Relaxed crystal structures

La2AlO3N (I4mm), relaxed in HSE06:
{"group": "I4mm", "cell": {"a": 3.763, "c": 12.692}, "sites": [["La", "2a", 0, 0, 0.352], ["La", "2a", 0, 0, 0.6395], ["Al", "2a", 0, 0, 0.0022], ["O", "4b", 0, 0.5, 0.9913], ["O", "2a", 0, 0, 0.833], ["N", "2a", 0, 0, 0.163]]}

LaThO2N (P3m1), relaxed in HSE06:
{"group": "P3m1", "cell": {"a": 3.916, "c": 6.069}, "sites": [["La", "1b", "1/3", "2/3", 0.245], ["Th", "1c", "2/3", "1/3", 0.743], ["N", "1b", "1/3", "2/3", 0.6481], ["O", "1c", "2/3", "1/3", 0.3523], ["O", "1a", 0, 0, 0.9917]]}

AcSiO2N (Cmc21), relaxed in HSE06:
{"group": "Cmc2_1", "cell": {"a": 5.189, "b": 11.902, "c": 4.677}, "sites": [["Ac", "4a", 0, 0.6589, 0.855], ["Si", "4a", 0, 0.0721, 0.2847], ["N", "4a", 0, 0.0595, 0.9227], ["O", "8b", 0.2464, 0.1558, 0.3619]]}

LuSiO2N (P21), relaxed in r2SCAN:
{"group": "P2_1", "cell": {"a": 4.57, "b": 4.627, "c": 6.251, "beta": 115.55}, "sites": [["Lu", "2a", 0.6968, 0, 0.2544], ["Si", "2a", 0.1422, 0.4967, 0.1474], ["O", "2a", 0.5041, 0.5594, 0.1571], ["O", "2a", 0.1265, 0.6289, 0.385], ["N", "2a", 0.1143, 0.1296, 0.13]]}

AcGeO2N (P21), relaxed in HSE06:
{"group": "P2_1", "cell": {"a": 5.122, "b": 4.84, "c": 7.052, "beta": 114.24}, "sites": [["Ac", "2a", 0.6948, 0, 0.2614], ["Ge", "2a", 0.1265, 0.4697, 0.1361], ["O", "2a", 0.4831, 0.5315, 0.1575], ["O", "2a", 0.0917, 0.576, 0.3649], ["N", "2a", 0.1091, 0.0939, 0.123]]}

La3ThO5N (Pm), relaxed in HSE06:
{"group": "Pm", "cell": {"a": 6.807, "b": 3.911, "c": 6.104, "beta": 89.91}, "sites": [["La", "1a", 0.3333, 0, 0.245], ["La", "1b", 0.8352, 0.5, 0.2416], ["La", "1a", 0.6601, 0, 0.7461], ["Th", "1b", 0.1736, 0.5, 0.7438], ["N", "1a", 0.3264, 0, 0.6422], ["O", "1b", 0.8414, 0.5, 0.6455], ["O", "1a", 0.6715, 0, 0.3444], ["O", "1b", 0.1615, 0.5, 0.3546], ["O", "1a", 0.0075, 0, 0.9945], ["O", "1b", 0.4884, 0.5, 0.9886]]}

AcThO2N (P3m1), relaxed in r2SCAN:
{"group": "P3m1", "cell": {"a": 3.999, "c": 6.221}, "sites": [["Ac", "1b", "1/3", "2/3", 0.245], ["Th", "1c", "2/3", "1/3", 0.7486], ["N", "1b", "1/3", "2/3", 0.6705], ["O", "1c", "2/3", "1/3", 0.3761], ["O", "1a", 0, 0, 1.0104]]}
